Relaxed structures from a DFT study of an adlayer of atomic F on Al-terminated Al3Ta(110)

They can include metastable forms and reference structures, such as a clean host or a free molecule. Learned potentials proposed many of the starting structures, and made any amorphous part.

A slab (Al66FTa18), relaxed in rev-vdW-DF2 with the first 48 atoms held:
85
Lattice="10.8783 0 0 -2.7196 12.8247 0 0 0 22.5" pbc="T T F"
Al 1.36 2.138 6
Al 4.079 2.138 6
Al 6.799 2.138 6
Al 9.518 2.138 6
Al -1.36 6.412 6
Al 1.36 6.412 6
Al 4.079 6.412 6
Al 6.799 6.412 6
Al -1.36 10.687 6
Al 1.36 10.687 6
Al 4.079 10.687 6
Al 6.799 10.687 6
Al 0 0 7.36
Ta 2.72 0 7.36
Al 5.439 0 7.36
Ta 8.159 0 7.36
Ta 0 4.275 7.36
Al 2.72 4.275 7.36
Ta 5.439 4.275 7.36
Al 8.159 4.275 7.36
Al 0 8.55 7.36
Ta 2.72 8.55 7.36
Al 5.439 8.55 7.36
Ta 8.159 8.55 7.36
Al 1.36 2.138 8.72
Al 4.079 2.138 8.72
Al 6.799 2.138 8.72
Al 9.518 2.138 8.72
Al -1.36 6.412 8.72
Al 1.36 6.412 8.72
Al 4.079 6.412 8.72
Al 6.799 6.412 8.72
Al -1.36 10.687 8.72
Al 1.36 10.687 8.72
Al 4.079 10.687 8.72
Al 6.799 10.687 8.72
Ta 0 0 10.079
Al 2.72 0 10.079
Ta 5.439 0 10.079
Al 8.159 0 10.079
Al 0 4.275 10.079
Ta 2.72 4.275 10.079
Al 5.439 4.275 10.079
Ta 8.159 4.275 10.079
Ta 0 8.55 10.079
Al 2.72 8.55 10.079
Ta 5.439 8.55 10.079
Al 8.159 8.55 10.079
Al 1.362 2.136 11.413
Al 4.081 2.134 11.412
Al 6.802 2.139 11.412
Al 9.518 2.143 11.414
Al 1.357 6.41 11.397
Al 4.08 6.412 11.408
Al 6.802 6.416 11.397
Al -1.359 10.682 11.414
Al 1.357 10.685 11.412
Al 4.078 10.691 11.412
Al 6.797 10.688 11.413
Al -1.359 6.412 11.468
Ta 8.16 0.007 12.792
Ta 0.017 4.287 12.78
Ta 5.447 4.276 12.786
Ta 2.716 8.548 12.786
Ta 8.146 8.538 12.779
Ta 0.003 12.818 12.792
Al 0.002 0 13.011
Al 5.441 0 13.001
Al 2.733 4.265 12.987
Al 8.177 4.319 13.012
Al -0.014 8.505 13.012
Al 5.43 8.559 12.987
Al 6.81 2.145 14.049
Al 1.387 6.385 14.022
Al 4.083 6.412 14.047
Al 6.779 6.44 14.023
Al 1.356 10.679 14.049
Al 1.36 2.148 14.052
Al 4.083 2.137 14.052
Al 9.534 2.157 14.054
Al -1.368 10.668 14.054
Al 4.083 10.688 14.052
Al 6.805 10.676 14.052
Al -1.357 6.411 14.307
F -1.359 6.41 16.007

A slab (Al66F6Ta18), relaxed in rev-vdW-DF2 with the first 48 atoms held:
90
Lattice="10.8783 0 0 -2.7196 12.8247 0 0 0 22.5" pbc="T T F"
Al 1.36 2.138 6
Al 4.079 2.138 6
Al 6.799 2.138 6
Al 9.518 2.138 6
Al -1.36 6.412 6
Al 1.36 6.412 6
Al 4.079 6.412 6
Al 6.799 6.412 6
Al -1.36 10.687 6
Al 1.36 10.687 6
Al 4.079 10.687 6
Al 6.799 10.687 6
Al 0 0 7.36
Ta 2.72 0 7.36
Al 5.439 0 7.36
Ta 8.159 0 7.36
Ta 0 4.275 7.36
Al 2.72 4.275 7.36
Ta 5.439 4.275 7.36
Al 8.159 4.275 7.36
Al 0 8.55 7.36
Ta 2.72 8.55 7.36
Al 5.439 8.55 7.36
Ta 8.159 8.55 7.36
Al 1.36 2.138 8.72
Al 4.079 2.138 8.72
Al 6.799 2.138 8.72
Al 9.518 2.138 8.72
Al -1.36 6.412 8.72
Al 1.36 6.412 8.72
Al 4.079 6.412 8.72
Al 6.799 6.412 8.72
Al -1.36 10.687 8.72
Al 1.36 10.687 8.72
Al 4.079 10.687 8.72
Al 6.799 10.687 8.72
Ta 0 0 10.079
Al 2.72 0 10.079
Ta 5.439 0 10.079
Al 8.159 0 10.079
Al 0 4.275 10.079
Ta 2.72 4.275 10.079
Al 5.439 4.275 10.079
Ta 8.159 4.275 10.079
Ta 0 8.55 10.079
Al 2.72 8.55 10.079
Ta 5.439 8.55 10.079
Al 8.159 8.55 10.079
Al 1.359 2.139 11.426
Al 4.088 2.134 11.429
Al 9.507 2.143 11.431
Al -1.361 10.688 11.412
Al 1.357 10.686 11.41
Al 4.079 10.687 11.409
Al 6.803 10.69 11.41
Al 6.799 2.138 11.452
Al -1.358 6.412 11.455
Al 1.361 6.409 11.46
Al 4.072 6.408 11.456
Al 6.799 6.412 11.45
Ta 0 4.282 12.743
Ta 5.436 4.273 12.711
Ta 2.717 0.001 12.81
Ta 8.164 8.541 12.76
Ta 2.715 8.557 12.765
Ta 5.439 12.819 12.768
Al 2.727 4.249 12.939
Al 8.149 4.264 12.872
Al -0.004 8.569 12.937
Al 5.441 8.562 12.93
Al 2.727 12.82 12.937
Al 10.868 0.015 13.033
Al 4.082 10.683 14.05
Al 6.803 10.679 14.044
Al 1.343 2.168 14.077
Al 4.074 2.161 14.133
Al 9.543 2.17 14.131
Al -1.381 10.673 14.051
Al 1.364 10.68 14.054
Al 6.794 2.163 14.244
Al -1.348 6.387 14.246
Al 1.358 6.41 14.246
Al 4.077 6.4 14.229
Al 6.794 6.38 14.23
F 8.203 2.445 15.443
F 5.402 1.891 15.466
F 2.721 6.075 15.476
F 8.159 6.061 15.465
F 0.001 6.729 15.494
F 5.439 6.7 15.473

A slab (Al66F6Ta18), relaxed in rev-vdW-DF2 with the first 48 atoms held:
90
Lattice="10.8783 0 0 -2.7196 12.8247 0 0 0 22.5" pbc="T T F"
Al 1.36 2.138 6
Al 4.079 2.138 6
Al 6.799 2.138 6
Al 9.518 2.138 6
Al -1.36 6.412 6
Al 1.36 6.412 6
Al 4.079 6.412 6
Al 6.799 6.412 6
Al -1.36 10.687 6
Al 1.36 10.687 6
Al 4.079 10.687 6
Al 6.799 10.687 6
Al 0 0 7.36
Ta 2.72 0 7.36
Al 5.439 0 7.36
Ta 8.159 0 7.36
Ta 0 4.275 7.36
Al 2.72 4.275 7.36
Ta 5.439 4.275 7.36
Al 8.159 4.275 7.36
Al 0 8.55 7.36
Ta 2.72 8.55 7.36
Al 5.439 8.55 7.36
Ta 8.159 8.55 7.36
Al 1.36 2.138 8.72
Al 4.079 2.138 8.72
Al 6.799 2.138 8.72
Al 9.518 2.138 8.72
Al -1.36 6.412 8.72
Al 1.36 6.412 8.72
Al 4.079 6.412 8.72
Al 6.799 6.412 8.72
Al -1.36 10.687 8.72
Al 1.36 10.687 8.72
Al 4.079 10.687 8.72
Al 6.799 10.687 8.72
Ta 0 0 10.079
Al 2.72 0 10.079
Ta 5.439 0 10.079
Al 8.159 0 10.079
Al 0 4.275 10.079
Ta 2.72 4.275 10.079
Al 5.439 4.275 10.079
Ta 8.159 4.275 10.079
Ta 0 8.55 10.079
Al 2.72 8.55 10.079
Ta 5.439 8.55 10.079
Al 8.159 8.55 10.079
Al 1.354 2.131 11.435
Al 4.086 2.133 11.435
Al -1.357 6.415 11.409
Al 1.359 6.412 11.413
Al 4.076 6.409 11.409
Al 6.799 6.412 11.408
Al -1.366 10.692 11.435
Al 1.366 10.694 11.435
Al 6.801 2.132 11.453
Al 9.515 2.131 11.452
Al 4.083 10.693 11.452
Al 6.797 10.693 11.453
Ta 8.159 0 12.712
Ta 2.72 0 12.759
Ta 0.005 4.269 12.765
Ta 5.435 4.281 12.774
Ta 8.163 8.544 12.774
Ta 2.715 8.556 12.765
Al 5.45 0.003 12.855
Al 8.162 4.281 12.942
Al 5.436 8.544 12.942
Al 8.148 12.822 12.855
Al 2.717 4.267 13.049
Al 0.003 8.558 13.048
Al -1.349 6.406 14.045
Al 1.36 6.412 14.045
Al 4.07 6.42 14.045
Al 1.381 2.102 14.136
Al 4.061 2.105 14.139
Al 6.8 6.412 14.05
Al -1.341 10.719 14.139
Al 1.339 10.723 14.137
Al 6.798 2.092 14.24
Al 9.52 2.086 14.238
Al 4.079 10.739 14.238
Al 6.8 10.733 14.24
F 0.049 1.811 15.442
F 5.393 1.81 15.444
F 2.671 11.014 15.442
F 8.205 11.014 15.443
F 8.16 2.414 15.483
F 5.438 10.41 15.483

A slab (Al66F6Ta18), relaxed in rev-vdW-DF2 with the first 48 atoms held:
90
Lattice="10.8783 0 0 -2.7196 12.8247 0 0 0 22.5" pbc="T T F"
Al 1.36 2.138 6
Al 4.079 2.138 6
Al 6.799 2.138 6
Al 9.518 2.138 6
Al -1.36 6.412 6
Al 1.36 6.412 6
Al 4.079 6.412 6
Al 6.799 6.412 6
Al -1.36 10.687 6
Al 1.36 10.687 6
Al 4.079 10.687 6
Al 6.799 10.687 6
Al 0 0 7.36
Ta 2.72 0 7.36
Al 5.439 0 7.36
Ta 8.159 0 7.36
Ta 0 4.275 7.36
Al 2.72 4.275 7.36
Ta 5.439 4.275 7.36
Al 8.159 4.275 7.36
Al 0 8.55 7.36
Ta 2.72 8.55 7.36
Al 5.439 8.55 7.36
Ta 8.159 8.55 7.36
Al 1.36 2.138 8.72
Al 4.079 2.138 8.72
Al 6.799 2.138 8.72
Al 9.518 2.138 8.72
Al -1.36 6.412 8.72
Al 1.36 6.412 8.72
Al 4.079 6.412 8.72
Al 6.799 6.412 8.72
Al -1.36 10.687 8.72
Al 1.36 10.687 8.72
Al 4.079 10.687 8.72
Al 6.799 10.687 8.72
Ta 0 0 10.079
Al 2.72 0 10.079
Ta 5.439 0 10.079
Al 8.159 0 10.079
Al 0 4.275 10.079
Ta 2.72 4.275 10.079
Al 5.439 4.275 10.079
Ta 8.159 4.275 10.079
Ta 0 8.55 10.079
Al 2.72 8.55 10.079
Ta 5.439 8.55 10.079
Al 8.159 8.55 10.079
Al 1.362 2.144 11.424
Al 4.077 2.143 11.424
Al 6.796 2.14 11.419
Al 9.523 2.141 11.42
Al 1.36 6.412 11.449
Al -1.358 10.682 11.424
Al 1.357 10.681 11.424
Al 4.075 10.684 11.42
Al 6.802 10.685 11.419
Al 4.085 6.414 11.453
Al 6.799 6.412 11.456
Al 9.514 6.41 11.453
Ta 2.72 0 12.738
Ta 8.159 0 12.824
Ta -0.004 4.287 12.756
Ta 5.442 4.282 12.754
Ta 2.724 8.537 12.756
Ta 8.156 8.543 12.754
Al 2.719 4.278 12.857
Al 8.158 4.254 12.923
Al 0 8.547 12.857
Al 5.439 8.57 12.924
Al 0.022 0 13.056
Al 5.417 0 13.056
Al 1.347 2.179 14.117
Al 4.091 2.179 14.117
Al 6.788 2.171 14.065
Al 9.53 2.172 14.067
Al -1.371 10.646 14.118
Al 1.373 10.646 14.117
Al 4.068 10.653 14.067
Al 6.81 10.654 14.065
Al 1.36 6.412 14.248
Al 4.086 6.399 14.243
Al 6.799 6.412 14.241
Al 9.512 6.426 14.243
F 2.718 2.415 15.399
F 0.002 10.409 15.399
F 2.722 6.059 15.472
F 8.157 6.074 15.48
F -0.002 6.766 15.472
F 5.441 6.75 15.48

A slab (Al66F6Ta18), relaxed in rev-vdW-DF2 with the first 48 atoms held:
90
Lattice="10.8783 0 0 -2.7196 12.8247 0 0 0 22.5" pbc="T T F"
Al 1.36 2.138 6
Al 4.079 2.138 6
Al 6.799 2.138 6
Al 9.518 2.138 6
Al -1.36 6.412 6
Al 1.36 6.412 6
Al 4.079 6.412 6
Al 6.799 6.412 6
Al -1.36 10.687 6
Al 1.36 10.687 6
Al 4.079 10.687 6
Al 6.799 10.687 6
Al 0 0 7.36
Ta 2.72 0 7.36
Al 5.439 0 7.36
Ta 8.159 0 7.36
Ta 0 4.275 7.36
Al 2.72 4.275 7.36
Ta 5.439 4.275 7.36
Al 8.159 4.275 7.36
Al 0 8.55 7.36
Ta 2.72 8.55 7.36
Al 5.439 8.55 7.36
Ta 8.159 8.55 7.36
Al 1.36 2.138 8.72
Al 4.079 2.138 8.72
Al 6.799 2.138 8.72
Al 9.518 2.138 8.72
Al -1.36 6.412 8.72
Al 1.36 6.412 8.72
Al 4.079 6.412 8.72
Al 6.799 6.412 8.72
Al -1.36 10.687 8.72
Al 1.36 10.687 8.72
Al 4.079 10.687 8.72
Al 6.799 10.687 8.72
Ta 0 0 10.079
Al 2.72 0 10.079
Ta 5.439 0 10.079
Al 8.159 0 10.079
Al 0 4.275 10.079
Ta 2.72 4.275 10.079
Al 5.439 4.275 10.079
Ta 8.159 4.275 10.079
Ta 0 8.55 10.079
Al 2.72 8.55 10.079
Ta 5.439 8.55 10.079
Al 8.159 8.55 10.079
Al 1.347 2.128 11.441
Al 4.086 2.131 11.437
Al 1.363 6.412 11.412
Al 4.076 6.414 11.411
Al 6.799 6.413 11.409
Al 9.517 6.415 11.409
Al -1.354 10.679 11.435
Al 4.073 10.689 11.449
Al 6.792 10.686 11.432
Al 6.8 2.135 11.452
Al 9.519 2.127 11.457
Al 1.359 10.685 11.453
Ta 8.156 0.004 12.712
Ta -0.006 12.819 12.733
Ta -0.003 4.29 12.77
Ta 5.437 4.286 12.77
Ta 2.713 8.563 12.761
Ta 8.156 8.557 12.797
Al 5.443 0 12.871
Al 0.006 8.544 12.928
Al 5.425 8.547 12.925
Al 8.146 12.806 12.942
Al 8.156 4.285 12.952
Al 2.717 4.263 13.056
Al -1.357 6.415 14.05
Al 1.369 6.427 14.047
Al 4.064 6.426 14.046
Al 1.384 2.102 14.135
Al 4.049 2.094 14.136
Al 6.786 6.415 14.052
Al -1.372 10.695 14.147
Al 6.798 10.702 14.134
Al 6.797 2.101 14.239
Al 9.528 2.124 14.24
Al 1.334 10.709 14.248
Al 4.084 10.71 14.237
F 5.388 1.829 15.44
F 0.051 1.844 15.455
F 8.159 2.403 15.488
F -0.054 10.412 15.477
F 5.478 10.438 15.462
F 2.712 11.03 15.469

A slab (Al66F9Ta18), relaxed in rev-vdW-DF2 with the first 48 atoms held:
93
Lattice="10.8783 0 0 -2.7196 12.8247 0 0 0 22.5" pbc="T T F"
Al 1.36 2.138 6
Al 4.079 2.138 6
Al 6.799 2.138 6
Al 9.518 2.138 6
Al -1.36 6.412 6
Al 1.36 6.412 6
Al 4.079 6.412 6
Al 6.799 6.412 6
Al -1.36 10.687 6
Al 1.36 10.687 6
Al 4.079 10.687 6
Al 6.799 10.687 6
Al 0 0 7.36
Ta 2.72 0 7.36
Al 5.439 0 7.36
Ta 8.159 0 7.36
Ta 0 4.275 7.36
Al 2.72 4.275 7.36
Ta 5.439 4.275 7.36
Al 8.159 4.275 7.36
Al 0 8.55 7.36
Ta 2.72 8.55 7.36
Al 5.439 8.55 7.36
Ta 8.159 8.55 7.36
Al 1.36 2.138 8.72
Al 4.079 2.138 8.72
Al 6.799 2.138 8.72
Al 9.518 2.138 8.72
Al -1.36 6.412 8.72
Al 1.36 6.412 8.72
Al 4.079 6.412 8.72
Al 6.799 6.412 8.72
Al -1.36 10.687 8.72
Al 1.36 10.687 8.72
Al 4.079 10.687 8.72
Al 6.799 10.687 8.72
Ta 0 0 10.079
Al 2.72 0 10.079
Ta 5.439 0 10.079
Al 8.159 0 10.079
Al 0 4.275 10.079
Ta 2.72 4.275 10.079
Al 5.439 4.275 10.079
Ta 8.159 4.275 10.079
Ta 0 8.55 10.079
Al 2.72 8.55 10.079
Ta 5.439 8.55 10.079
Al 8.159 8.55 10.079
Al 1.356 6.412 11.42
Al 4.082 6.411 11.42
Al 6.804 6.405 11.426
Al 9.513 6.405 11.427
Al 1.361 2.139 11.46
Al 4.079 2.139 11.458
Al 6.795 2.135 11.455
Al 9.522 2.134 11.453
Al -1.356 10.685 11.453
Al 1.36 10.687 11.463
Al 4.078 10.688 11.462
Al 6.794 10.687 11.454
Ta 2.721 0.003 12.7
Ta 8.156 0.009 12.703
Ta 8.158 8.554 12.722
Ta 0 4.273 12.757
Ta 5.439 4.273 12.756
Ta 2.718 8.554 12.765
Al 0 -0.001 12.877
Al 8.158 4.276 12.883
Al 2.718 12.814 12.888
Al 2.719 4.299 12.95
Al -0.012 8.535 12.974
Al 5.45 8.534 12.973
Al -1.35 6.392 14.118
Al 1.364 6.405 14.061
Al 4.074 6.404 14.06
Al 6.789 6.392 14.118
Al 1.37 2.11 14.229
Al 4.073 2.107 14.229
Al 6.802 2.119 14.232
Al 9.52 2.125 14.231
Al -1.344 10.728 14.218
Al 1.359 10.71 14.239
Al 4.081 10.709 14.239
Al 6.785 10.724 14.217
F 8.16 6.161 15.403
F 8.159 11.005 15.438
F 0.004 1.789 15.455
F 5.439 1.792 15.457
F 2.721 2.423 15.475
F 8.16 2.439 15.464
F -0.002 10.421 15.481
F 5.442 10.422 15.481
F 2.72 11.034 15.471

A slab (Al66F9Ta18), relaxed in rev-vdW-DF2 with the first 48 atoms held:
93
Lattice="10.8783 0 0 -2.7196 12.8247 0 0 0 22.5" pbc="T T F"
Al 1.36 2.138 6
Al 4.079 2.138 6
Al 6.799 2.138 6
Al 9.518 2.138 6
Al -1.36 6.412 6
Al 1.36 6.412 6
Al 4.079 6.412 6
Al 6.799 6.412 6
Al -1.36 10.687 6
Al 1.36 10.687 6
Al 4.079 10.687 6
Al 6.799 10.687 6
Al 0 0 7.36
Ta 2.72 0 7.36
Al 5.439 0 7.36
Ta 8.159 0 7.36
Ta 0 4.275 7.36
Al 2.72 4.275 7.36
Ta 5.439 4.275 7.36
Al 8.159 4.275 7.36
Al 0 8.55 7.36
Ta 2.72 8.55 7.36
Al 5.439 8.55 7.36
Ta 8.159 8.55 7.36
Al 1.36 2.138 8.72
Al 4.079 2.138 8.72
Al 6.799 2.138 8.72
Al 9.518 2.138 8.72
Al -1.36 6.412 8.72
Al 1.36 6.412 8.72
Al 4.079 6.412 8.72
Al 6.799 6.412 8.72
Al -1.36 10.687 8.72
Al 1.36 10.687 8.72
Al 4.079 10.687 8.72
Al 6.799 10.687 8.72
Ta 0 0 10.079
Al 2.72 0 10.079
Ta 5.439 0 10.079
Al 8.159 0 10.079
Al 0 4.275 10.079
Ta 2.72 4.275 10.079
Al 5.439 4.275 10.079
Ta 8.159 4.275 10.079
Ta 0 8.55 10.079
Al 2.72 8.55 10.079
Ta 5.439 8.55 10.079
Al 8.159 8.55 10.079
Al 1.352 2.134 11.426
Al 4.082 2.134 11.428
Al 6.801 2.139 11.433
Al 9.519 2.139 11.447
Al -1.361 6.415 11.447
Al 1.352 10.684 11.442
Al 4.08 10.687 11.437
Al 6.799 10.687 11.448
Al 1.366 6.404 11.455
Al 4.073 6.411 11.459
Al 6.794 6.419 11.453
Al -1.361 10.684 11.457
Ta 8.156 0.002 12.728
Ta 0 4.278 12.716
Ta 5.433 4.291 12.743
Ta 2.717 8.542 12.728
Ta 8.157 8.553 12.714
Ta 2.723 0.007 12.76
Al 10.866 -0.001 12.906
Al 8.162 4.26 12.886
Al -0.008 8.571 12.88
Al 5.444 8.559 12.876
Al 2.711 4.246 12.955
Al 5.452 0.002 13.103
Al 1.374 2.135 14.116
Al 4.089 2.15 14.067
Al 6.765 2.169 14.117
Al 1.394 10.649 14.135
Al 4.051 10.651 14.119
Al 9.511 2.141 14.226
Al -1.361 6.422 14.206
Al 1.373 6.438 14.219
Al 4.073 6.434 14.235
Al 6.787 6.411 14.223
Al -1.332 10.694 14.242
Al 6.798 10.664 14.22
F 0.035 1.878 15.432
F 8.109 2.403 15.432
F 8.159 6.106 15.441
F 0 6.731 15.437
F 0.059 10.384 15.449
F 5.394 10.415 15.423
F 2.718 6.091 15.471
F 5.437 6.764 15.46
F 8.163 10.963 15.464

A slab (Al66F9Ta18), relaxed in rev-vdW-DF2 with the first 48 atoms held:
93
Lattice="10.8783 0 0 -2.7196 12.8247 0 0 0 22.5" pbc="T T F"
Al 1.36 2.138 6
Al 4.079 2.138 6
Al 6.799 2.138 6
Al 9.518 2.138 6
Al -1.36 6.412 6
Al 1.36 6.412 6
Al 4.079 6.412 6
Al 6.799 6.412 6
Al -1.36 10.687 6
Al 1.36 10.687 6
Al 4.079 10.687 6
Al 6.799 10.687 6
Al 0 0 7.36
Ta 2.72 0 7.36
Al 5.439 0 7.36
Ta 8.159 0 7.36
Ta 0 4.275 7.36
Al 2.72 4.275 7.36
Ta 5.439 4.275 7.36
Al 8.159 4.275 7.36
Al 0 8.55 7.36
Ta 2.72 8.55 7.36
Al 5.439 8.55 7.36
Ta 8.159 8.55 7.36
Al 1.36 2.138 8.72
Al 4.079 2.138 8.72
Al 6.799 2.138 8.72
Al 9.518 2.138 8.72
Al -1.36 6.412 8.72
Al 1.36 6.412 8.72
Al 4.079 6.412 8.72
Al 6.799 6.412 8.72
Al -1.36 10.687 8.72
Al 1.36 10.687 8.72
Al 4.079 10.687 8.72
Al 6.799 10.687 8.72
Ta 0 0 10.079
Al 2.72 0 10.079
Ta 5.439 0 10.079
Al 8.159 0 10.079
Al 0 4.275 10.079
Ta 2.72 4.275 10.079
Al 5.439 4.275 10.079
Ta 8.159 4.275 10.079
Ta 0 8.55 10.079
Al 2.72 8.55 10.079
Ta 5.439 8.55 10.079
Al 8.159 8.55 10.079
Al -1.356 6.415 11.427
Al 1.364 6.413 11.433
Al 4.08 6.412 11.449
Al 6.79 6.415 11.427
Al -1.368 10.691 11.441
Al 1.36 10.689 11.439
Al 4.082 10.689 11.447
Al 1.358 2.138 11.458
Al 4.074 2.139 11.451
Al 6.803 2.139 11.451
Al 9.518 2.135 11.456
Al 6.8 10.689 11.457
Ta 2.712 0.012 12.729
Ta -0.001 4.26 12.742
Ta 5.438 4.27 12.716
Ta 2.72 8.551 12.728
Ta 5.441 12.818 12.711
Ta 8.163 8.543 12.758
Al 2.725 4.284 12.893
Al 8.152 4.309 12.948
Al 5.429 8.551 12.909
Al 2.725 12.813 12.868
Al 8.149 12.81 12.888
Al 0.015 8.549 13.102
Al -1.347 6.402 14.065
Al 1.328 6.381 14.117
Al 6.816 6.416 14.117
Al -1.327 10.726 14.135
Al 1.33 10.724 14.122
Al 1.357 2.132 14.239
Al 4.067 2.123 14.223
Al 6.802 2.123 14.204
Al 9.521 2.121 14.222
Al 4.076 6.402 14.223
Al 4.078 10.711 14.221
Al 6.824 10.686 14.24
F 5.44 1.812 15.437
F 8.155 2.432 15.45
F 2.675 6.152 15.43
F 5.475 6.67 15.432
F 2.677 10.973 15.424
F 8.216 10.988 15.449
F -0.004 1.791 15.464
F 2.719 2.47 15.466
F 5.443 10.411 15.463

A slab (Al66F9Ta18), relaxed in rev-vdW-DF2 with the first 48 atoms held:
93
Lattice="10.8783 0 0 -2.7196 12.8247 0 0 0 22.5" pbc="T T F"
Al 1.36 2.138 6
Al 4.079 2.138 6
Al 6.799 2.138 6
Al 9.518 2.138 6
Al -1.36 6.412 6
Al 1.36 6.412 6
Al 4.079 6.412 6
Al 6.799 6.412 6
Al -1.36 10.687 6
Al 1.36 10.687 6
Al 4.079 10.687 6
Al 6.799 10.687 6
Al 0 0 7.36
Ta 2.72 0 7.36
Al 5.439 0 7.36
Ta 8.159 0 7.36
Ta 0 4.275 7.36
Al 2.72 4.275 7.36
Ta 5.439 4.275 7.36
Al 8.159 4.275 7.36
Al 0 8.55 7.36
Ta 2.72 8.55 7.36
Al 5.439 8.55 7.36
Ta 8.159 8.55 7.36
Al 1.36 2.138 8.72
Al 4.079 2.138 8.72
Al 6.799 2.138 8.72
Al 9.518 2.138 8.72
Al -1.36 6.412 8.72
Al 1.36 6.412 8.72
Al 4.079 6.412 8.72
Al 6.799 6.412 8.72
Al -1.36 10.687 8.72
Al 1.36 10.687 8.72
Al 4.079 10.687 8.72
Al 6.799 10.687 8.72
Ta 0 0 10.079
Al 2.72 0 10.079
Ta 5.439 0 10.079
Al 8.159 0 10.079
Al 0 4.275 10.079
Ta 2.72 4.275 10.079
Al 5.439 4.275 10.079
Ta 8.159 4.275 10.079
Ta 0 8.55 10.079
Al 2.72 8.55 10.079
Ta 5.439 8.55 10.079
Al 8.159 8.55 10.079
Al 4.077 2.14 11.447
Al 1.364 6.405 11.434
Al 9.507 6.405 11.44
Al -1.35 10.679 11.43
Al 4.07 10.694 11.429
Al 6.798 10.691 11.426
Al 1.347 2.134 11.457
Al 6.801 2.141 11.455
Al 9.519 2.134 11.463
Al 4.085 6.415 11.453
Al 6.795 6.412 11.46
Al 1.352 10.685 11.453
Ta 2.714 0.01 12.714
Ta 8.159 0.007 12.748
Ta -0.008 4.276 12.735
Ta 5.439 4.271 12.71
Ta 2.716 8.55 12.729
Ta 8.159 8.555 12.758
Al 2.726 4.288 12.87
Al 8.144 4.291 12.889
Al 2.707 12.811 12.887
Al 0.01 8.537 12.983
Al 5.426 8.567 12.982
Al -2.712 12.794 12.96
Al -1.34 6.383 14.14
Al 1.336 6.388 14.123
Al -1.377 10.688 14.117
Al 4.097 10.707 14.119
Al 6.791 10.694 14.07
Al 4.078 2.143 14.207
Al 6.807 2.139 14.227
Al 1.344 2.161 14.224
Al 9.522 2.158 14.242
Al 4.083 6.38 14.219
Al 6.812 6.404 14.239
Al 1.349 10.712 14.226
F 5.435 1.832 15.445
F 2.718 2.462 15.439
F 2.676 6.128 15.422
F 8.207 6.108 15.45
F 2.756 10.954 15.432
F 0 1.818 15.478
F 8.158 2.485 15.466
F 5.439 6.657 15.482
F -0.046 10.464 15.452

A slab (Al66F12Ta18), relaxed in rev-vdW-DF2 with the first 48 atoms held:
96
Lattice="10.8783 0 0 -2.7196 12.8247 0 0 0 22.5" pbc="T T F"
Al 1.36 2.138 6
Al 4.079 2.138 6
Al 6.799 2.138 6
Al 9.518 2.138 6
Al -1.36 6.412 6
Al 1.36 6.412 6
Al 4.079 6.412 6
Al 6.799 6.412 6
Al -1.36 10.687 6
Al 1.36 10.687 6
Al 4.079 10.687 6
Al 6.799 10.687 6
Al 0 0 7.36
Ta 2.72 0 7.36
Al 5.439 0 7.36
Ta 8.159 0 7.36
Ta 0 4.275 7.36
Al 2.72 4.275 7.36
Ta 5.439 4.275 7.36
Al 8.159 4.275 7.36
Al 0 8.55 7.36
Ta 2.72 8.55 7.36
Al 5.439 8.55 7.36
Ta 8.159 8.55 7.36
Al 1.36 2.138 8.72
Al 4.079 2.138 8.72
Al 6.799 2.138 8.72
Al 9.518 2.138 8.72
Al -1.36 6.412 8.72
Al 1.36 6.412 8.72
Al 4.079 6.412 8.72
Al 6.799 6.412 8.72
Al -1.36 10.687 8.72
Al 1.36 10.687 8.72
Al 4.079 10.687 8.72
Al 6.799 10.687 8.72
Ta 0 0 10.079
Al 2.72 0 10.079
Ta 5.439 0 10.079
Al 8.159 0 10.079
Al 0 4.275 10.079
Ta 2.72 4.275 10.079
Al 5.439 4.275 10.079
Ta 8.159 4.275 10.079
Ta 0 8.55 10.079
Al 2.72 8.55 10.079
Ta 5.439 8.55 10.079
Al 8.159 8.55 10.079
Al 1.359 2.138 11.458
Al 4.079 2.138 11.458
Al 6.798 2.138 11.459
Al 9.518 2.138 11.458
Al -1.36 6.413 11.459
Al 1.359 6.413 11.458
Al 4.079 6.413 11.459
Al 6.799 6.413 11.458
Al -1.36 10.688 11.458
Al 1.359 10.688 11.459
Al 4.079 10.688 11.458
Al 6.798 10.688 11.459
Ta 2.72 0 12.713
Ta 8.159 0 12.713
Ta 0 4.275 12.713
Ta 5.44 4.276 12.713
Ta 2.72 8.55 12.713
Ta 8.159 8.55 12.713
Al 0 0.002 12.894
Al 5.439 0.001 12.894
Al 2.72 4.276 12.894
Al 8.159 4.277 12.894
Al 0 8.551 12.894
Al 5.439 8.551 12.894
Al 1.366 2.135 14.221
Al 4.086 2.143 14.221
Al 6.806 2.135 14.221
Al 9.525 2.144 14.221
Al -1.353 6.41 14.221
Al 1.366 6.419 14.22
Al 4.086 6.41 14.221
Al 6.806 6.42 14.221
Al -1.354 10.693 14.22
Al 1.366 10.685 14.221
Al 4.086 10.693 14.221
Al 6.805 10.685 14.221
F 0.005 1.828 15.452
F 5.444 1.828 15.451
F 2.725 2.454 15.451
F 8.164 2.454 15.451
F 2.725 6.103 15.452
F 8.164 6.103 15.452
F 0.006 6.729 15.451
F 5.445 6.729 15.451
F 0.005 10.378 15.452
F 5.444 10.377 15.452
F 2.725 11.004 15.451
F 8.164 11.004 15.451
